Relaxed structures: amorphous Si71Al29 oxynitride with 50% N

A learned potential made each cell by melting and quenching, and DFT then relaxed it at 0 K.

A cell of the glass, with its volume free (Al11N29O29Si28), relaxed in r2SCAN+rVV10:
97
Lattice="10.4253 0 0 0 10.4253 0 0 0 10.4253" pbc="T T T"
O 8.652 1.601 0.034
O 5.031 2.104 0.293
Si 7.623 4.991 0.277
O 10.18 8.154 0.469
O 3.925 10.099 0.483
O 1.255 0.208 0.567
Si 5.348 0.486 0.565
Si 2.431 9.52 0.632
N 1.246 5.898 0.78
O 8.453 3.883 1.082
Al 2.966 5.024 1.107
N 0.508 2.682 1.202
O 6.471 5.535 1.228
Si 9.218 2.462 1.341
N 7.962 8.659 1.48
N 3.939 6.381 1.668
Si 9.474 8.256 2.008
N 6.15 0.238 2.063
Si 0.436 5.977 2.239
N 2.483 8.811 2.185
Si 5.509 6.175 2.32
O 9.431 6.647 2.36
N 3.141 3.747 2.464
Si 3.839 7.809 2.543
Si 6.727 9.13 2.538
N 5.571 7.914 2.561
Al 1.432 3.234 2.658
N 8.812 1.808 2.871
O 5.718 2.837 2.864
Al 6.885 1.618 3.128
O 0.413 4.704 3.283
N 10.238 9.022 3.268
Si 4.534 3.678 3.547
Si 1.442 8.684 3.532
O 1.291 6.836 3.553
N 5.361 5.215 3.759
O 1.066 2.199 4.03
O 3.546 7.664 4.158
Si 9.829 1.851 4.298
N 7.328 9.202 4.322
O 7.813 6.075 4.585
Si 1.05 5.615 4.753
Al 9.196 9.36 4.771
N 1.996 9.527 4.914
N 6.801 1.357 5.006
O 2.004 4.453 5.137
Si 6.375 5.512 5.084
N 4.17 3.121 5.202
O 9.242 3.053 5.232
O 4.74 9.82 5.152
N 9.97 0.463 5.314
Al 2.352 2.769 5.328
Si 3.499 8.777 5.341
Al 7.437 7.612 5.36
Si 6.289 10.261 5.352
Al 7.721 2.595 5.891
Si 1.063 0.089 6.014
N 5.916 6.904 6.009
N 0.614 6.428 6.131
N 6.552 4.162 6.305
N 8.915 8.103 6.306
N 1.872 1.488 6.562
Si 4.837 3.724 6.663
N 3.334 7.936 6.786
Si 9.655 6.633 7.06
O 6.439 10.1 7.063
Si 4.71 6.979 7.169
O 0.819 9.408 7.234
Al 1.603 7.648 7.345
N 4.253 5.285 7.395
O 8.706 5.334 7.424
O 2.026 3.827 7.738
N 7.874 2.504 7.838
Si 7.535 4.27 7.825
Al 9.502 9.043 7.845
Si 1.668 2.244 8.045
N 4.889 2.612 8.006
Al 6.264 1.358 8.15
O 8.938 0.181 8.215
Si 2.933 4.992 8.398
O 5.365 7.865 8.443
N 10.353 7.417 8.49
Si 6.345 9.152 8.52
O 2.097 6.321 8.727
O 7.821 8.488 8.807
Si 9.055 1.616 8.862
N 0.242 2.063 8.932
O 6.903 4.499 9.29
N 6.074 0.086 9.474
N 2.607 1.903 9.468
Si 4.095 2.677 9.54
O 3.546 4.324 9.863
Si 0.954 7.148 9.96
O 2.086 8.378 9.952
O 8.557 6.164 10.208
Al 8.422 7.852 10.299
Si 1.158 1.722 10.396

A cell of the glass, with its volume free (Al12N30O29Si28), relaxed in r2SCAN+rVV10:
99
Lattice="10.3921 0 0 0 10.3921 0 0 0 10.3921" pbc="T T T"
O 9.706 9.705 0.132
O 2.484 4.7 0.39
Si 0.307 0.513 0.631
N 3.007 2.082 0.786
O 7.034 2.328 0.974
O 4.492 6.196 1.04
N 7.892 7.919 1.005
Al 5.873 3.676 1.111
O 4.524 0.091 1.184
Si 8.119 6.226 1.278
Si 4.379 8.778 1.313
Si 2.705 3.572 1.498
N 1.632 10.307 1.575
N 9.852 1.577 1.687
Si 3.138 0.754 1.839
N 6.781 5.076 2.065
Al 8.092 1.635 2.156
O 5.642 8.431 2.315
O 1.318 3.516 2.387
N 4.267 3.759 2.391
Si 7.257 8.829 2.355
N 3.238 8.555 2.508
Al 4.987 5.612 2.633
N 9.181 5.861 2.579
O 0.538 7.885 2.658
Si 1.639 9.016 2.75
N 7.519 0.076 2.753
Si 10.368 2.705 2.789
O 8.678 3.237 3.059
Si 8.046 4.805 3.234
N 3.453 1.203 3.507
O 3.468 6.159 3.546
Si 4.141 2.782 3.835
Al 10.324 6.747 3.836
Al 4.309 7.878 3.816
N 7.661 8.352 3.947
O 5.629 6.667 4.074
O 0.215 2.495 4.422
O 5.678 2.687 4.37
O 1.171 5.342 4.414
N 1.657 9.608 4.408
Si 7.856 10.056 4.426
Si 3.085 0.062 4.819
Si 2.791 5.379 4.773
N 7.73 5.41 4.809
Si 7.062 7.043 4.844
N 9.386 0.038 5.014
N 3.089 3.631 4.961
O 4.36 9.223 5.004
Al 1.036 3.756 5.336
N 10.056 7.654 5.418
Si 0.239 9.28 5.416
N 6.704 0.438 5.521
Al 9.432 1.695 5.72
Si 6.394 2.151 5.801
N 7.965 2.851 5.95
O 3.05 6.252 6.091
Si 8.261 4.523 6.152
O 9.948 4.544 6.188
Al 5.817 9.403 6.209
N 6.717 7.761 6.324
N 3.113 0.798 6.359
Al 3.363 2.731 6.761
O 0.176 1.904 7
N 5.281 2.848 6.969
O 1.738 3.982 6.989
O 0.606 9.361 7.033
Al 10.122 7.831 7.335
N 7.915 5.464 7.567
Si 2.497 6.766 7.569
Si 3.41 10.011 7.585
Si 0.456 4.791 7.653
N 3.257 8.316 7.662
Si 7.325 7.124 7.783
O 5.127 9.909 7.759
N 0.852 6.413 7.868
Si 10.149 2.094 8.548
O 3.209 2.752 8.545
N 8.589 8.05 8.517
Si 5.475 3.066 8.649
N 9.903 3.846 8.742
O 5.999 7.089 8.695
N 3.525 6.166 8.803
Si 4.454 7.597 8.803
O 8.81 1.304 8.897
O 7.23 3.28 8.937
Si 8.326 4.519 8.948
O 3.238 0.281 9.108
O 5.614 1.553 9.339
N 0.888 1.446 9.649
Si 2.552 1.719 9.578
Al 5.18 10.247 9.641
Al 7.351 1.521 9.737
N 5.077 4.122 9.92
Si 8.361 8.909 9.994
O 7.097 10.073 10
N 4.544 8.59 10.106
Si 3.895 5.315 10.184
O 8.296 5.448 10.261

A cell of the glass, with its volume free (Al12N30O31Si29), relaxed in r2SCAN+rVV10:
102
Lattice="10.5693 0 0 0 10.5693 0 0 0 10.5693" pbc="T T T"
Si 4.366 2.21 0.022
O 0.035 5.752 0.018
O 8.456 1.925 0.224
O 5.737 6.123 0.158
O 8.639 7.492 0.195
Al 7.826 9.192 0.282
O 4.918 3.648 0.567
N 9.422 10.002 0.694
Si 1.89 0.8 1.26
N 3.462 1.382 1.335
Si 5.403 5.028 1.274
O 2.979 8.052 1.299
O 0.179 3.237 1.442
Si 0.416 4.856 1.361
Si 9.238 2.567 1.493
O 1.997 4.959 1.56
O 8.508 3.983 1.723
O 6.789 8.988 1.67
Si 9.889 10.483 2.244
N 1.04 10.433 2.343
N 4.28 5.387 2.458
N 6.682 5.429 2.535
O 10.428 5.828 2.544
N 9.348 1.455 2.748
Si 3.985 0.952 3.008
Si 2.74 5.176 2.971
Al 3.319 8.232 3.044
Si 5.9 9.007 2.991
N 4.495 9.916 3.01
Si 7.838 4.367 3.131
O 7.165 2.984 3.622
Si 5.423 5.875 3.596
O 8.675 7.389 3.749
N 4.663 2.341 3.753
O 2.508 6.575 3.806
N 5.077 7.582 3.789
O 9.496 9.906 3.851
N 2.585 1.174 4.002
O 2.502 3.976 4.019
Si 9.75 6.227 3.97
Al 1.468 10.413 4.199
N 8.888 4.811 4.421
O 2.172 8.847 4.382
O 6.829 9.255 4.4
Al 9.463 1.124 4.567
Si 3.171 2.609 4.614
Si 5.882 3.069 4.582
Al 8.521 8.742 4.786
N 5.407 4.736 4.941
O 0.179 6.683 5.147
Al 1.759 7.356 5.282
Al 5.724 8.251 5.432
O 0.354 0.372 5.586
O 0.513 3.676 5.591
N 8.859 2.314 5.773
Si 9.466 3.894 5.77
O 6.202 2.346 5.965
N 3.147 2.747 6.332
N 6.581 6.819 6.263
Si 5.656 5.341 6.496
O 8.862 8.375 6.521
N 7.508 0.061 6.63
Si 7.545 1.737 6.668
Si 1.632 3.485 6.771
N 2.399 7.67 6.999
Si 0.853 0.475 7.214
N 4.993 8.842 7.156
N 2.543 0.026 7.267
N 9.134 4.732 7.305
Al 8.428 6.815 7.352
O 6.495 4.416 7.492
Si 3.484 1.534 7.624
N 1.709 4.978 7.576
N 4.508 6.065 7.587
Si 3.221 9.047 7.625
N 1.01 2.111 7.698
Al 8.661 9.77 7.736
O 4.968 0.975 7.754
Si 5.722 7.328 7.764
Al 6.091 10.267 7.805
Si 2.804 6.227 7.927
N 7.7 2.315 8.319
Si 7.848 4.018 8.286
N 10.326 10.255 8.316
Al 0.1 5.033 8.613
O 9.922 6.803 8.553
N 7.124 7.414 8.673
N 3.221 2.267 9.249
Si 1.453 2.318 9.343
O 3.324 8.973 9.293
N 7.392 10.218 9.291
O 2.602 6.553 9.548
O 0.604 3.643 9.639
Si 7.351 1.379 9.724
O 8.006 4.784 9.69
Si 0.094 10.083 10.022
Al 7.323 6.338 10.114
Si 10.155 7.263 10.128
O 5.813 1.479 10.331
Si 2.484 7.99 10.337
N 0.785 8.466 10.267
N 1.097 0.911 10.354

A cell of the glass, with its volume free (Al11N29O29Si28), relaxed in r2SCAN+rVV10:
97
Lattice="10.4367 0 0 0 10.4367 0 0 0 10.4367" pbc="T T T"
O 0.343 9.354 0.148
N 3.326 4.487 0.186
Al 2.059 6.035 0.457
Al 6.594 10.01 0.466
N 5.652 5.935 0.955
Si 8.786 1.745 1.094
N 5.468 3.124 1.122
N 0.981 4.535 1.062
O 2.301 2.021 1.248
Si 9.776 4.607 1.163
Si 5.622 7.723 1.177
Si 2.328 3.6 1.339
N 7.259 1.077 1.404
Si 4.635 4.55 1.393
N 9.303 6.244 1.362
Al 3.141 0.545 1.53
N 4.048 8.306 1.614
O 10.013 0.844 1.73
Si 0.233 9.803 1.706
N 8.878 3.331 1.838
N 1.493 7.251 1.752
N 6.918 8.669 1.796
Si 5.906 1.862 2.171
O 1.895 9.807 2.279
O 4.642 0.827 2.386
Si 10.338 7.132 2.385
Si 2.687 8.134 2.547
N 3.372 4.381 2.585
N 9.691 8.728 2.599
Si 7.996 8.92 3.167
Al 8.134 3.177 3.506
N 6.418 2.627 3.623
O 0.187 6.391 3.823
O 1.873 2.708 4.008
Si 2.919 3.974 4.152
N 2.935 7.53 4.153
O 7.694 7.644 4.202
N 7.88 10.233 4.268
Si 1.5 6.655 4.781
Si 5.519 2.623 5.033
N 9.021 2.863 5.001
O 4.202 3.502 4.999
O 0.388 0.679 5.06
Al 9.102 0.882 5.135
N 2.156 5.118 5.179
Si 1.488 1.807 5.348
O 5.571 6.776 5.352
Si 4.215 7.72 5.391
O 4.904 9.273 5.365
O 5.354 1.05 5.62
Si 7.116 7.26 5.659
Al 6.703 10.153 5.694
O 2.961 1.427 5.898
O 2.582 9.565 5.862
Si 3.897 0.114 6.109
N 0.837 7.496 6.125
O 6.351 3.306 6.236
Si 9.77 3.552 6.339
O 8.208 6.386 6.419
N 0.922 2.915 6.535
Si 1.599 4.48 6.667
N 8.026 0.829 6.757
O 10.426 5.091 6.75
O 6.919 8.562 6.811
N 3.49 7.451 6.935
Si 2.026 8.439 6.855
Si 7.389 2.417 7.049
Al 9.826 6.793 7.01
N 8.627 3.457 7.567
O 4.248 10.392 7.741
N 2.536 4.86 7.982
Si 3.47 6.36 8.242
O 1.595 9.121 8.242
O 9.864 10.328 8.323
O 6.814 1.873 8.491
Si 8.446 0.656 8.559
N 4.88 5.361 8.635
N 9.802 7.56 8.718
Al 6.824 8.356 8.654
N 4.138 2.468 8.913
Si 3.678 4.053 8.97
Si 0.158 9.047 9.001
Si 4.091 0.797 9.12
Si 8.507 3.49 9.224
O 7.337 6.657 9.289
O 7.613 9.845 9.325
O 6.953 4.082 9.63
N 2.772 7.098 9.586
Si 6.146 5.576 9.74
N 8.934 1.943 9.805
Al 5.837 2.474 9.881
O 9.368 4.719 9.876
Al 9.018 6.563 9.995
N 5.515 8.435 9.964
O 5.413 0.705 10.104
Al 3.651 8.552 10.2
O 3.135 10.336 10.19

A cell of the glass, with its volume free (Al11N29O29Si28), relaxed in r2SCAN+rVV10:
97
Lattice="10.4899 0 0 0 10.4899 0 0 0 10.4899" pbc="T T T"
Si 8.245 3.051 0.031
Si 9.884 0.446 0.275
O 3.767 10.458 0.317
Si 4.486 5.792 0.602
O 7.598 7.676 0.634
O 2.012 8.625 0.682
N 6.042 9.765 0.701
Si 2.185 10.282 0.741
N 5.418 4.474 0.796
O 10.085 7.354 0.916
N 5.259 2.016 1.034
N 0.512 3.292 1.415
Si 5.041 0.395 1.468
O 7.823 3.122 1.685
N 4.137 6.925 1.705
Si 7.06 8.864 1.662
O 10.064 0.623 1.88
Si 2.586 7.629 1.855
Al 5.959 3.266 2.185
N 2.181 0.484 2.299
Al 0.905 1.806 2.318
Si 10.171 6.64 2.362
Al 9.477 3.635 2.521
O 9.065 5.384 2.494
N 1.386 6.548 2.473
O 8.102 9.784 2.474
N 6.45 8.016 3.042
O 5.043 0.023 3.138
O 2.966 8.583 3.117
Al 9.462 10.325 3.385
Al 7.773 6.687 3.603
Al 4.899 6.797 3.575
Si 2.147 9.899 3.645
N 9.439 7.4 3.746
N 10.287 2.401 3.758
N 3.582 5.472 3.876
N 5.393 3.268 4.017
Si 1.978 5.921 3.955
N 0.539 9.51 4.003
Si 5.718 9.198 4.211
N 2.66 2.708 4.332
O 0.953 4.728 4.33
Si 3.835 3.957 4.518
N 6.501 5.729 4.51
O 8.111 3.41 4.573
Si 1.031 3.152 4.708
Si 0.154 8.044 4.718
Al 3.847 1.344 4.848
O 2.911 10.419 4.947
Si 6.639 4.07 4.988
N 9.05 0.461 5.118
N 1.56 7.089 5.116
N 4.945 7.988 5.087
O 6.452 10.255 5.228
Si 9.158 2.229 5.327
N 0.096 2.956 6.127
Al 5.975 6.86 6.078
Si 7.656 0.258 6.223
O 3.729 4.196 6.168
O 4.563 1.65 6.375
N 10.251 8.112 6.453
Al 10.004 10.073 6.598
N 7.919 1.88 6.721
N 6.358 4.078 6.717
Si 1.141 6.958 6.717
O 7.515 7.082 6.831
Si 4.804 4.374 7.348
N 8.3 9.624 7.313
O 0.475 5.502 7.368
O 4.767 6.123 7.409
Si 8.705 7.985 7.42
Si 10.441 3.877 7.526
O 0.452 0.547 7.598
Si 7.497 3.203 7.704
O 8.853 4.111 7.738
Si 4.28 1.655 7.943
N 2.087 7.273 8.071
O 2.788 1.225 8.338
Si 3.728 7.07 8.432
O 5.328 0.676 8.67
Si 1.232 1.398 8.699
N 4.474 3.287 8.656
O 4.582 8.369 8.765
N 0.712 3.065 8.865
N 9.427 7.367 8.873
Al 0.614 6.562 9.095
N 6.989 3.121 9.389
Al 5.082 9.757 9.633
O 3.815 6.005 9.673
Si 5.426 3.117 10.129
N 1.033 0.576 10.226
O 8.975 1.641 10.214
O 1.128 5.378 10.189
O 9.264 4.287 10.318
Si 0.414 3.945 10.382
Si 9.009 7.977 10.372
O 9.174 9.58 10.351
